Relaxed structures: C2/m CuAl(10-1) on P63mc GaN(10-10)

2 cells of CuAl(10-1) on 5 of GaN(10-10), with [010] along [2-423]; the film is strained by +2.6% and +1.0% in the plane and −1.2% along its normal. The learned potential PET-MAD placed the film on the substrate, for up to three pairs of terminations. DFT then relaxed up to 6 Å on each side of the interface, with the rest of the substrate held and the rest of the film rigid, and the same atoms of each slab alone.

The interface (40 Al, 40 Cu, 70 Ga and 70 N atoms), relaxed in r2SCAN+rVV10:
220
Lattice="-6.3647 5.1828 0 -3.1824 -10.3655 0 0 0 44.8" pbc="T T F"
N -6.364 -7.141 6.648
N -3.182 -7.141 6.648
N -6.364 -1.958 6.648
N -3.182 -1.958 6.648
N -6.364 3.224 6.648
Ga -6.366 -5.351 6.912
Ga -3.183 -5.351 6.912
Ga -6.366 -0.168 6.912
Ga -3.183 -0.168 6.912
Ga -6.366 5.015 6.912
Ga -4.772 -7.76 7.452
N -7.957 -4.525 7.526
N -4.774 -4.525 7.526
N -1.592 -4.525 7.526
Ga -7.954 -2.578 7.452
Ga -4.772 -2.578 7.452
Ga -1.59 -2.578 7.452
N -4.774 0.658 7.526
N -1.592 0.658 7.526
Ga -4.772 2.605 7.452
N -4.773 -7.143 9.373
Ga -7.957 -5.203 9.427
Ga -4.774 -5.203 9.427
N -7.955 -1.96 9.373
N -4.773 -1.96 9.373
N -1.59 -1.96 9.373
Ga -7.957 -0.02 9.427
Ga -4.774 -0.02 9.427
Ga -1.592 -0.02 9.427
N -4.773 3.223 9.373
N -3.184 -9.719 10.29
Ga -6.364 -7.76 10.28
Ga -3.181 -7.76 10.28
N -6.367 -4.537 10.29
N -3.184 -4.537 10.29
Ga -6.363 -2.577 10.28
Ga -3.181 -2.577 10.28
N -6.367 0.646 10.29
N -3.184 0.646 10.29
Ga -6.364 2.605 10.28
N -6.365 -7.135 12.129
N -3.182 -7.135 12.129
Ga -6.365 -5.183 12.129
Ga -3.182 -5.183 12.129
N -6.365 -1.953 12.129
N -3.182 -1.953 12.129
Ga -6.365 0 12.129
Ga -3.182 0 12.129
Ga 0 0 12.129
N -6.365 3.23 12.129
Ga -4.774 -7.774 13.048
N -7.956 -4.544 13.048
N -4.774 -4.544 13.048
N -1.591 -4.544 13.048
Ga -7.956 -2.592 13.048
Ga -4.774 -2.592 13.048
Ga -1.591 -2.592 13.048
N -4.774 0.639 13.048
N -1.591 0.639 13.048
Ga -4.774 2.591 13.048
N -4.774 -7.135 14.885
Ga -7.956 -5.183 14.885
Ga -4.774 -5.183 14.885
Ga -1.591 -5.183 14.885
N -7.956 -1.953 14.885
N -4.774 -1.953 14.885
N -1.591 -1.953 14.885
Ga -4.774 0 14.885
Ga -1.591 0 14.885
N -4.774 3.23 14.885
N -3.182 -9.727 15.804
Ga -3.182 -7.774 15.804
N -6.365 -4.544 15.804
N -3.182 -4.544 15.804
Ga -6.365 -2.592 15.804
Ga -3.182 -2.592 15.804
N -6.365 0.639 15.804
N -3.182 0.639 15.804
Ga -6.365 2.591 15.804
Ga -3.182 2.591 15.804
N -6.365 -7.135 17.641
N -3.182 -7.135 17.641
Ga -6.365 -5.183 17.641
Ga -3.182 -5.183 17.641
N -6.365 -1.953 17.641
N -3.182 -1.953 17.641
Ga -6.365 0 17.641
Ga -3.182 0 17.641
Ga 0 0 17.641
N -6.365 3.23 17.641
Ga -4.774 -7.774 18.56
N -7.956 -4.544 18.56
N -4.774 -4.544 18.56
N -1.591 -4.544 18.56
Ga -7.956 -2.592 18.56
Ga -4.774 -2.592 18.56
Ga -1.591 -2.592 18.56
N -4.774 0.639 18.56
N -1.591 0.639 18.56
Ga -4.774 2.591 18.56
N -4.768 -7.134 20.409
Ga -7.952 -5.188 20.37
Ga -4.778 -5.18 20.394
N -4.789 -1.96 20.409
N -1.598 -1.958 20.398
N -7.952 -1.944 20.387
Ga -7.949 0.001 20.397
Ga -4.797 -0.009 20.399
Ga -1.586 -0.006 20.384
N -4.785 3.229 20.381
N -3.161 -9.716 21.275
Ga -3.154 -7.77 21.31
N -6.381 -4.53 21.296
N -3.182 -4.547 21.302
Ga -6.386 -2.574 21.343
Ga -3.193 -2.598 21.314
N -3.187 0.634 21.259
Ga -6.368 2.559 21.289
Ga -3.2 2.575 21.276
N -6.379 0.616 21.363
N -6.404 -7.132 23.104
Ga -9.502 -5.191 23.081
Ga -6.403 -5.185 23.103
Ga -3.163 -5.176 23.126
Ga -3.209 -0.002 23.087
N -6.352 3.233 23.101
N -3.118 -7.133 23.17
N -6.42 -1.948 23.193
N -3.208 -1.949 23.153
Ga -6.385 0.009 23.268
Ga -4.759 -7.783 23.933
N -1.56 0.61 23.901
N -4.8 -4.548 23.974
N -4.739 0.66 24.022
N -7.949 -4.58 24.144
N -1.664 -4.472 24.132
Ga -4.798 -2.548 24.143
Ga -1.593 -2.51 24.052
Ga -4.796 2.562 24.078
Ga -7.945 -2.575 24.279
Al -4.859 -5.25 25.654
Al -1.544 0.068 25.709
Al -8.134 -5.385 25.851
Cu -4.066 0.419 25.917
Al -1.922 -4.442 26.032
Cu -6.776 3.113 26.228
Al -5.36 -7.776 26.276
Al -5.307 -1.708 26.497
Cu -2.766 -1.821 26.959
Cu -7.762 -1.565 26.97
Al -4.603 2.56 27.146
Cu -6.163 0.623 27.195
Al -3.083 -8.685 27.328
Cu -4.208 -3.835 27.418
Cu -6.234 -5.883 27.561
Al -3.658 -6.162 28.038
Al -6.741 -3.553 28.006
Cu -8.647 -5.697 28.371
Al -4.011 0.131 28.402
Cu -5.34 -8.215 28.566
Al -7.001 2.451 28.6
Cu -1.667 -0.509 28.81
Al -3.414 -2.548 29.312
Al -6.708 -0.222 29.312
Cu -8.341 -2.184 29.471
Cu -5.123 -4.721 29.569
Al -6.934 -6.869 29.932
Al -3.594 -9.323 30.115
Cu -7.555 -4.509 30.489
Cu -4.429 -7.032 30.565
Al -2.886 -5.184 30.588
Cu -2.931 1.217 30.616
Cu -6.108 3.847 30.646
Al -6.067 -2.618 30.662
Cu -4.574 -0.736 30.758
Cu -1.369 -3.355 30.851
Al -2.111 -1.001 31.405
Al -5.294 1.59 31.405
Cu -3.82 -3.082 31.746
Cu -7.003 -0.491 31.746
Al -5.483 -5.133 31.962
Al -8.665 -2.541 31.962
Al -5.111 -7.886 32.693
Al -8.293 -5.294 32.693
Cu -3.592 0.428 32.907
Cu -6.775 3.019 32.907
Al -2.12 -4.245 33.249
Al -5.303 -1.654 33.249
Cu -2.847 -1.895 33.779
Cu -6.03 0.697 33.779
Cu -4.529 -3.949 33.961
Cu -7.711 -1.357 33.961
Al -1.327 -0.041 34.063
Al -4.509 2.55 34.063
Cu -2.971 -8.525 34.192
Cu -6.153 -5.934 34.192
Al -3.668 -6.14 34.801
Al -6.85 -3.549 34.801
Cu -5.437 -8.301 35.011
Cu -8.619 -5.709 35.011
Al -3.946 0.001 35.29
Al -7.128 2.592 35.29
Al -3.594 -2.819 35.912
Al -6.776 -0.227 35.912
Cu -5.184 -4.757 36.412
Cu -8.367 -2.166 36.412
Al -3.682 -9.404 36.672
Al -6.864 -6.813 36.672
Cu -4.464 -7.12 36.974
Cu -7.646 -4.528 36.974
Cu -2.935 1.223 37.228
Cu -6.117 3.814 37.228
Cu -1.4 -3.383 37.474
Cu -4.582 -0.792 37.474
Al -2.961 -5.285 37.56
Al -6.143 -2.693 37.56
Al -2.159 -1.069 37.671
Al -5.341 1.523 37.671
Cu -3.768 -3.034 38.242
Cu -6.951 -0.443 38.242

The strained slab of C2/m CuAl(10-1) alone (40 Al and 40 Cu atoms), relaxed in r2SCAN+rVV10:
80
Lattice="-6.3647 5.1828 0 -3.1824 -10.3655 0 0 0 25.92" pbc="T T F"
Al -5.559 -5.196 6.567
Al -5.245 -7.818 6.942
Al -8.184 -5.43 6.931
Cu -6.728 2.956 7.346
Al -1.298 -0.023 7.439
Cu -3.648 0.451 7.361
Al -2.065 -4.186 7.846
Al -5.241 -1.6 7.832
Al -2.906 -8.455 8.203
Cu -2.803 -1.853 8.168
Cu -6.048 0.658 8.234
Al -4.474 2.585 8.174
Cu -4.449 -3.862 8.358
Cu -7.67 -1.318 8.409
Cu -6.184 -5.976 8.852
Al -3.719 -6.126 9.07
Al -6.817 -3.599 9.062
Cu -5.335 -8.333 9.479
Cu -8.67 -5.611 9.475
Al -6.88 2.527 9.743
Al -4.054 0.221 9.755
Cu -1.733 -0.545 10.023
Al -3.447 -2.637 10.39
Al -6.726 -0.16 10.432
Cu -8.372 -2.181 10.634
Cu -5.118 -4.676 10.688
Al -6.99 -6.964 10.999
Al -3.602 -9.304 11.179
Cu -4.493 -7.04 11.591
Cu -7.567 -4.543 11.59
Al -2.912 -5.224 11.737
Al -6.106 -2.624 11.73
Cu -6.125 3.86 11.749
Cu -2.89 1.23 11.753
Cu -1.385 -3.381 11.937
Cu -4.596 -0.773 11.944
Al -2.13 -1.022 12.502
Al -5.312 1.569 12.502
Cu -3.839 -3.103 12.843
Cu -7.021 -0.512 12.843
Al -5.501 -5.154 13.059
Al -8.684 -2.562 13.059
Al -5.129 -7.907 13.789
Al -8.312 -5.316 13.789
Cu -3.611 0.406 14.004
Cu -6.793 2.998 14.004
Al -2.139 -4.267 14.346
Al -5.321 -1.675 14.346
Cu -2.865 -1.916 14.876
Cu -6.048 0.675 14.876
Cu -4.547 -3.97 15.058
Cu -7.73 -1.379 15.058
Al -1.345 -0.063 15.16
Al -4.527 2.529 15.16
Cu -2.989 -8.546 15.289
Cu -6.171 -5.955 15.289
Al -3.686 -6.162 15.898
Al -6.868 -3.57 15.898
Cu -5.455 -8.322 16.108
Cu -8.638 -5.73 16.108
Al -3.964 -0.02 16.387
Al -7.146 2.571 16.387
Al -3.612 -2.84 17.009
Al -6.795 -0.249 17.009
Cu -5.202 -4.779 17.509
Cu -8.385 -2.187 17.509
Al -3.7 -9.425 17.769
Al -6.883 -6.834 17.769
Cu -4.482 -7.141 18.071
Cu -7.665 -4.549 18.071
Cu -2.953 1.201 18.325
Cu -6.136 3.793 18.325
Cu -1.418 -3.404 18.571
Cu -4.6 -0.813 18.571
Al -2.979 -5.306 18.657
Al -6.161 -2.714 18.657
Al -2.178 -1.09 18.768
Al -5.36 1.501 18.768
Cu -3.787 -3.055 19.338
Cu -6.969 -0.464 19.338

The interface (40 Al, 40 Cu, 70 Ga and 70 N atoms), relaxed in r2SCAN+rVV10:
220
Lattice="-6.3647 5.1828 0 -3.1824 -10.3655 0 0 0 44.8" pbc="T T F"
N -6.364 -7.141 6.679
N -3.182 -7.141 6.679
N -6.364 -1.958 6.679
N -3.182 -1.958 6.679
N -6.364 3.224 6.679
Ga -6.366 -5.351 6.943
Ga -3.183 -5.351 6.943
Ga -6.366 -0.168 6.943
Ga -3.183 -0.168 6.943
Ga -6.366 5.015 6.943
Ga -4.772 -7.76 7.483
Ga -7.954 -2.578 7.483
Ga -4.772 -2.578 7.483
Ga -1.59 -2.578 7.483
Ga -4.772 2.605 7.483
N -7.957 -4.525 7.557
N -4.774 -4.525 7.557
N -1.592 -4.525 7.557
N -4.774 0.658 7.557
N -1.592 0.658 7.557
N -4.773 -7.143 9.404
N -7.955 -1.96 9.404
N -4.773 -1.96 9.404
N -1.59 -1.96 9.404
N -4.773 3.223 9.404
Ga -7.957 -5.203 9.458
Ga -4.774 -5.203 9.458
Ga -7.957 -0.02 9.458
Ga -4.774 -0.02 9.458
Ga -1.592 -0.02 9.458
N -3.184 -9.719 10.321
Ga -6.364 -7.76 10.311
Ga -3.181 -7.76 10.311
N -6.367 -4.537 10.321
N -3.184 -4.537 10.321
Ga -6.363 -2.577 10.311
Ga -3.181 -2.577 10.311
N -6.367 0.646 10.321
N -3.184 0.646 10.321
Ga -6.364 2.605 10.311
N -6.365 -7.135 12.16
N -3.182 -7.135 12.16
Ga -6.365 -5.183 12.16
Ga -3.182 -5.183 12.16
N -6.365 -1.953 12.16
N -3.182 -1.953 12.16
Ga -6.365 0 12.16
Ga -3.182 0 12.16
Ga 0 0 12.16
N -6.365 3.23 12.16
Ga -4.774 -7.774 13.079
N -7.956 -4.544 13.079
N -4.774 -4.544 13.079
N -1.591 -4.544 13.079
Ga -7.956 -2.592 13.079
Ga -4.774 -2.592 13.079
Ga -1.591 -2.592 13.079
N -4.774 0.639 13.079
N -1.591 0.639 13.079
Ga -4.774 2.591 13.079
N -4.774 -7.135 14.916
Ga -7.956 -5.183 14.916
Ga -4.774 -5.183 14.916
Ga -1.591 -5.183 14.916
N -7.956 -1.953 14.916
N -4.774 -1.953 14.916
N -1.591 -1.953 14.916
Ga -4.774 0 14.916
Ga -1.591 0 14.916
N -4.774 3.23 14.916
N -3.182 -9.727 15.835
Ga -3.182 -7.774 15.835
N -6.365 -4.544 15.835
N -3.182 -4.544 15.835
Ga -6.365 -2.592 15.835
Ga -3.182 -2.592 15.835
N -6.365 0.639 15.835
N -3.182 0.639 15.835
Ga -6.365 2.591 15.835
Ga -3.182 2.591 15.835
N -6.365 -7.135 17.672
N -3.182 -7.135 17.672
Ga -6.365 -5.183 17.672
Ga -3.182 -5.183 17.672
N -6.365 -1.953 17.672
N -3.182 -1.953 17.672
Ga -6.365 0 17.672
Ga -3.182 0 17.672
Ga 0 0 17.672
N -6.365 3.23 17.672
Ga -4.774 -7.774 18.591
N -7.956 -4.544 18.591
N -4.774 -4.544 18.591
N -1.591 -4.544 18.591
Ga -7.956 -2.592 18.591
Ga -4.774 -2.592 18.591
Ga -1.591 -2.592 18.591
N -4.774 0.639 18.591
N -1.591 0.639 18.591
Ga -4.774 2.591 18.591
N -4.762 -7.135 20.437
Ga -7.955 -5.17 20.433
Ga -4.766 -5.183 20.433
Ga -1.6 -5.185 20.432
N -7.955 -1.952 20.433
N -4.786 -1.963 20.431
N -1.583 -1.949 20.419
Ga -4.787 -0.015 20.404
Ga -1.574 0.009 20.424
N -4.77 3.245 20.404
N -6.356 -4.546 21.34
Ga -3.179 -2.617 21.313
N -6.364 0.642 21.328
N -3.199 0.654 21.263
Ga -6.346 2.594 21.317
Ga -3.193 2.598 21.315
N -3.174 -9.711 21.36
Ga -3.169 -7.763 21.369
N -3.182 -4.561 21.373
Ga -6.377 -2.602 21.368
N -3.178 -1.946 23.119
Ga -3.191 -0.007 23.063
N -6.281 3.266 23.134
N -6.399 -7.124 23.154
N -3.165 -7.094 23.24
Ga -6.338 -5.172 23.186
Ga -9.522 -5.147 23.227
N -6.404 -1.951 23.211
Ga -6.379 -0.006 23.155
Ga -3.197 -5.136 23.27
N -1.651 0.683 23.939
Ga -4.805 -7.778 23.989
Ga -1.548 -2.419 24.01
N -7.912 -4.517 24.086
N -1.56 -4.421 24.055
Ga -4.761 -2.652 24.143
N -4.755 0.556 24.07
N -4.792 -4.558 24.169
Ga -7.965 -2.557 24.239
Ga -4.735 2.536 24.166
Al -4.676 -0.645 25.579
Cu -2.391 0.972 25.822
Al -7.618 -4.821 25.916
Al -1.369 -4.189 25.865
Cu -6.041 3.372 26.063
Cu -5.022 -5.02 26.256
Cu -6.706 -7.064 26.627
Al -1.942 -1.327 26.631
Al -4.243 -7.415 26.678
Cu -8.174 -2.478 26.808
Cu -3.461 -9.818 26.959
Cu -3.42 -3.151 27.131
Al -5.003 1.453 27.146
Cu -6.518 -0.509 27.281
Al -5.862 -2.917 27.526
Al -2.701 -5.452 27.746
Cu -4.088 -0.745 27.983
Cu -7.246 1.924 28.083
Al -2.419 1.19 28.26
Al -5.606 3.944 28.337
Al -5.963 -6.251 28.832
Al -2.78 -8.818 28.972
Cu -4.385 -4.234 29.172
Cu -7.508 -1.693 29.201
Al -2.596 -2.104 29.472
Al -5.808 0.453 29.644
Cu -1.915 -4.462 30.115
Cu -5.045 -1.891 30.107
Al -6.582 -3.772 30.23
Al -3.421 -6.336 30.274
Cu -3.403 0.129 30.28
Cu -6.61 2.728 30.34
Cu -4.943 -8.204 30.425
Cu -8.102 -5.623 30.475
Al -1.013 -0.186 31.032
Al -4.195 2.405 31.032
Cu -5.668 -5.88 31.373
Cu -8.851 -3.288 31.373
Al -4.006 -3.829 31.589
Al -7.188 -1.238 31.589
Al -1.195 -3.667 32.319
Al -4.378 -1.076 32.319
Cu -2.714 0.976 32.534
Cu -5.896 3.568 32.534
Al -4.186 -7.308 32.876
Al -7.368 -4.716 32.876
Cu -3.461 -9.661 33.423
Cu -6.643 -7.069 33.423
Cu -4.972 -5.027 33.572
Cu -8.155 -2.436 33.572
Al -1.798 -1.148 33.706
Al -4.98 1.443 33.706
Cu -3.319 -3.009 33.775
Cu -6.501 -0.417 33.775
Al -2.613 -5.381 34.387
Al -5.795 -2.79 34.387
Cu -4.093 -0.713 34.717
Cu -7.275 1.879 34.717
Al -2.364 1.398 34.919
Al -5.547 3.989 34.919
Al -2.718 -8.743 35.574
Al -5.9 -6.152 35.574
Cu -4.3 -4.2 35.817
Cu -7.482 -1.609 35.817
Al -2.609 -2.136 36.348
Al -5.791 0.456 36.348
Cu -1.832 -4.429 36.891
Cu -5.014 -1.838 36.891
Cu -3.345 0.209 36.887
Cu -6.527 2.8 36.887
Cu -4.89 -8.155 37.102
Cu -8.073 -5.564 37.102
Al -3.351 -6.279 37.211
Al -6.534 -3.688 37.211
Al -0.937 -0.09 37.367
Al -4.119 2.501 37.367
Cu -5.642 -5.839 37.936
Cu -8.824 -3.248 37.936
Al -4 -3.836 38.216
Al -7.183 -1.245 38.216

The strained slab of C2/m CuAl(10-1) alone (40 Al and 40 Cu atoms), relaxed in r2SCAN+rVV10:
80
Lattice="-6.3647 5.1828 0 -3.1824 -10.3655 0 0 0 25.6" pbc="T T F"
Al -1.217 -3.644 6.497
Al -4.402 -1.052 6.497
Cu -2.754 0.961 6.772
Cu -5.935 3.552 6.772
Al -4.294 -7.398 7.298
Al -7.477 -4.807 7.298
Al -1.872 -1.204 7.46
Al -5.053 1.388 7.467
Cu -3.515 -9.681 7.63
Cu -6.696 -7.088 7.629
Cu -5.058 -5.096 7.827
Cu -8.241 -2.505 7.828
Cu -6.568 -0.454 7.847
Cu -3.385 -3.044 7.851
Al -2.607 -5.339 8.386
Al -5.789 -2.748 8.386
Cu -4.104 -0.681 8.913
Cu -7.285 1.91 8.912
Al -2.495 1.29 9.141
Al -5.68 3.883 9.141
Al -2.868 -8.891 9.82
Al -6.051 -6.3 9.82
Cu -4.31 -4.176 10.018
Cu -7.491 -1.583 10.017
Al -2.616 -2.101 10.312
Al -5.799 0.49 10.314
Al -3.418 -6.325 11.047
Cu -1.892 -4.453 10.98
Al -6.601 -3.733 11.046
Cu -5.074 -1.862 10.98
Cu -3.43 0.142 11.163
Cu -6.612 2.734 11.163
Cu -4.944 -8.191 11.306
Cu -8.127 -5.6 11.307
Al -1.021 -0.16 11.879
Al -4.203 2.431 11.879
Cu -5.676 -5.853 12.219
Cu -8.859 -3.262 12.219
Al -4.014 -3.803 12.435
Al -7.196 -1.211 12.435
Al -1.203 -3.641 13.166
Al -4.386 -1.05 13.166
Cu -2.722 1.003 13.38
Cu -5.905 3.594 13.38
Al -4.194 -7.281 13.722
Al -7.377 -4.69 13.722
Cu -3.469 -9.634 14.27
Cu -6.651 -7.043 14.27
Cu -4.981 -5.001 14.418
Cu -8.163 -2.41 14.418
Cu -3.327 -2.982 14.621
Al -1.806 -1.122 14.552
Cu -6.509 -0.391 14.621
Al -4.989 1.47 14.552
Al -2.621 -5.355 15.233
Al -5.803 -2.764 15.233
Cu -4.101 -0.687 15.563
Cu -7.283 1.905 15.563
Al -2.372 1.424 15.765
Al -5.555 4.015 15.765
Al -2.726 -8.717 16.42
Al -5.908 -6.126 16.42
Cu -4.308 -4.174 16.663
Cu -7.49 -1.582 16.663
Al -2.617 -2.109 17.194
Al -5.799 0.482 17.194
Cu -1.84 -4.403 17.738
Cu -5.022 -1.812 17.738
Cu -3.353 0.235 17.733
Cu -6.535 2.826 17.733
Cu -4.898 -8.129 17.949
Cu -8.081 -5.538 17.949
Al -3.36 -6.253 18.057
Al -6.542 -3.662 18.057
Al -0.945 -0.064 18.213
Al -4.128 2.528 18.213
Cu -5.65 -5.813 18.782
Cu -8.832 -3.222 18.782
Al -4.009 -3.81 19.062
Al -7.191 -1.219 19.062

The interface (40 Al, 40 Cu, 70 Ga and 70 N atoms), relaxed in r2SCAN+rVV10:
220
Lattice="-6.3647 5.1828 0 -3.1824 -10.3655 0 0 0 44.8" pbc="T T F"
N -6.364 -7.141 6.578
N -3.182 -7.141 6.578
N -6.364 -1.958 6.578
N -3.182 -1.958 6.578
N -6.364 3.224 6.578
Ga -6.366 -5.351 6.842
Ga -3.183 -5.351 6.842
Ga -6.366 -0.168 6.842
Ga -3.183 -0.168 6.842
Ga -6.366 5.015 6.842
Ga -4.772 -7.76 7.383
Ga -7.954 -2.578 7.383
Ga -4.772 -2.578 7.383
Ga -1.59 -2.578 7.383
Ga -4.772 2.605 7.383
N -7.957 -4.525 7.457
N -4.774 -4.525 7.457
N -1.592 -4.525 7.457
N -4.774 0.658 7.457
N -1.592 0.658 7.457
N -4.773 -7.143 9.303
N -7.955 -1.96 9.303
N -4.773 -1.96 9.303
N -1.59 -1.96 9.303
N -4.773 3.223 9.303
Ga -7.957 -5.203 9.357
Ga -4.774 -5.203 9.357
Ga -7.957 -0.02 9.357
Ga -4.774 -0.02 9.357
Ga -1.592 -0.02 9.357
N -3.184 -9.719 10.221
Ga -6.364 -7.76 10.211
Ga -3.181 -7.76 10.211
N -6.367 -4.537 10.221
N -3.184 -4.537 10.221
Ga -6.363 -2.577 10.211
Ga -3.181 -2.577 10.211
N -6.367 0.646 10.221
N -3.184 0.646 10.221
Ga -6.364 2.605 10.211
N -6.365 -7.135 12.059
N -3.182 -7.135 12.059
Ga -6.365 -5.183 12.059
Ga -3.182 -5.183 12.059
N -6.365 -1.953 12.059
N -3.182 -1.953 12.059
Ga -6.365 0 12.059
Ga -3.182 0 12.059
Ga 0 0 12.059
N -6.365 3.23 12.059
Ga -4.774 -7.774 12.978
N -7.956 -4.544 12.978
N -4.774 -4.544 12.978
N -1.591 -4.544 12.978
Ga -7.956 -2.592 12.978
Ga -4.774 -2.592 12.978
Ga -1.591 -2.592 12.978
N -4.774 0.639 12.978
N -1.591 0.639 12.978
Ga -4.774 2.591 12.978
N -4.774 -7.135 14.815
Ga -7.956 -5.183 14.815
Ga -4.774 -5.183 14.815
Ga -1.591 -5.183 14.815
N -7.956 -1.953 14.815
N -4.774 -1.953 14.815
N -1.591 -1.953 14.815
Ga -4.774 0 14.815
Ga -1.591 0 14.815
N -4.774 3.23 14.815
N -3.182 -9.727 15.734
Ga -3.182 -7.774 15.734
N -6.365 -4.544 15.734
N -3.182 -4.544 15.734
Ga -6.365 -2.592 15.734
Ga -3.182 -2.592 15.734
N -6.365 0.639 15.734
N -3.182 0.639 15.734
Ga -6.365 2.591 15.734
Ga -3.182 2.591 15.734
N -6.365 -7.135 17.571
N -3.182 -7.135 17.571
Ga -6.365 -5.183 17.571
Ga -3.182 -5.183 17.571
N -6.365 -1.953 17.571
N -3.182 -1.953 17.571
Ga -6.365 0 17.571
Ga -3.182 0 17.571
Ga 0 0 17.571
N -6.365 3.23 17.571
Ga -4.774 -7.774 18.49
N -7.956 -4.544 18.49
N -4.774 -4.544 18.49
N -1.591 -4.544 18.49
Ga -7.956 -2.592 18.49
Ga -4.774 -2.592 18.49
Ga -1.591 -2.592 18.49
N -4.774 0.639 18.49
N -1.591 0.639 18.49
Ga -4.774 2.591 18.49
N -4.793 -7.134 20.32
Ga -7.956 -5.194 20.321
Ga -4.779 -5.182 20.321
N -7.951 -1.947 20.307
N -4.767 -1.938 20.324
N -1.581 -1.95 20.337
Ga -7.935 0.005 20.31
Ga -4.761 0.018 20.345
Ga -1.606 -0.001 20.326
N -4.769 3.222 20.343
N -3.19 -9.739 21.214
Ga -3.188 -7.797 21.171
N -6.373 -4.546 21.225
N -3.162 -4.511 21.175
Ga -6.361 -2.602 21.209
Ga -3.183 -2.564 21.24
N -6.368 0.647 21.24
N -3.169 0.626 21.278
Ga -6.354 2.588 21.261
Ga -3.185 2.571 21.276
N -3.181 -7.111 22.967
Ga -3.154 -5.177 22.968
N -6.359 -1.923 23.028
N -6.369 -7.123 23.118
Ga -6.374 -5.192 23.078
N -3.186 -1.928 23.126
Ga -6.286 0.03 23.101
Ga -0.057 0.011 23.059
N -6.37 3.247 23.142
Ga -3.194 0.053 23.206
N -4.734 -4.558 23.822
N -7.995 -4.502 23.893
Ga -7.995 -2.56 23.874
Ga -1.601 -2.645 23.895
Ga -4.727 -7.744 23.964
N -1.583 -4.556 23.994
Ga -4.804 -2.621 24.005
N -4.779 0.695 23.986
N -1.567 0.7 24.03
Ga -4.754 2.575 24.125
Cu -4.189 -5.471 25.445
Al -8.363 -4.669 25.717
Cu -6.618 -2.15 25.814
Al -7.939 -0.021 25.778
Cu -1.356 0.776 26.109
Cu -2.748 -7.421 26.303
Al -4.497 -3.032 26.543
Cu -4.529 3.443 26.502
Cu -6.132 -4.819 26.622
Al -5.31 -7.229 26.668
Cu -2.948 -1.161 26.72
Cu -6.184 1.457 26.74
Al -0.515 -1.374 27.134
Al -3.813 1.091 27.106
Cu -2.183 -3.384 27.458
Cu -5.436 -0.831 27.531
Al -3.662 -5.405 27.794
Al -7.1 -2.902 27.939
Al -3.473 -8.346 28.455
Al -6.855 -5.711 28.6
Cu -1.996 0.064 28.656
Cu -5.247 2.618 28.755
Al -6.969 0.516 28.99
Al -3.761 -2.053 29.06
Cu -1.327 -2.313 29.661
Cu -4.478 0.303 29.661
Al -2.932 2.172 29.723
Al -6.171 4.73 29.82
Cu -4.598 -6.323 29.93
Cu -2.938 -4.299 29.85
Cu -6.123 -1.683 29.864
Cu -7.821 -3.77 30.055
Al -5.347 -3.989 30.522
Al -2.16 -6.578 30.559
Cu -3.878 -8.67 30.921
Cu -7.061 -6.079 30.921
Al -2.359 -0.356 31.137
Al -5.541 2.236 31.137
Al -1.987 -3.109 31.868
Al -5.169 -0.517 31.868
Cu -3.65 -5.161 32.082
Cu -6.833 -2.57 32.082
Al -5.361 -7.243 32.424
Al -8.543 -4.651 32.424
Cu -2.898 -7.485 33.053
Cu -6.08 -4.894 33.053
Cu -1.382 0.855 33.138
Cu -4.564 3.446 33.138
Al -4.569 -3.042 33.192
Al -7.751 -0.45 33.192
Cu -3.045 -1.176 33.349
Cu -6.227 1.415 33.349
Al -0.545 -1.367 33.898
Al -3.728 1.225 33.898
Cu -2.339 -3.557 34.225
Cu -5.521 -0.965 34.225
Al -3.992 -5.58 34.507
Al -7.174 -2.989 34.507
Al -3.633 -8.387 35.173
Al -6.816 -5.796 35.173
Cu -2.057 0.025 35.417
Cu -5.239 2.617 35.417
Al -3.795 -2.104 35.841
Al -6.978 0.488 35.841
Cu -1.32 -2.315 36.134
Cu -4.502 0.276 36.134
Cu -3.029 -4.41 36.545
Cu -6.211 -1.819 36.545
Cu -4.676 -6.424 36.678
Cu -7.858 -3.833 36.678
Al -3.033 2.061 36.804
Al -6.215 4.653 36.804
Al -2.254 -6.703 37.064
Al -5.437 -4.111 37.064
Cu -3.942 -8.765 37.526
Cu -7.125 -6.174 37.526
Al -2.416 -0.438 37.886
Al -5.598 2.153 37.886
Al -1.948 -3.129 38.342
Al -5.13 -0.537 38.342
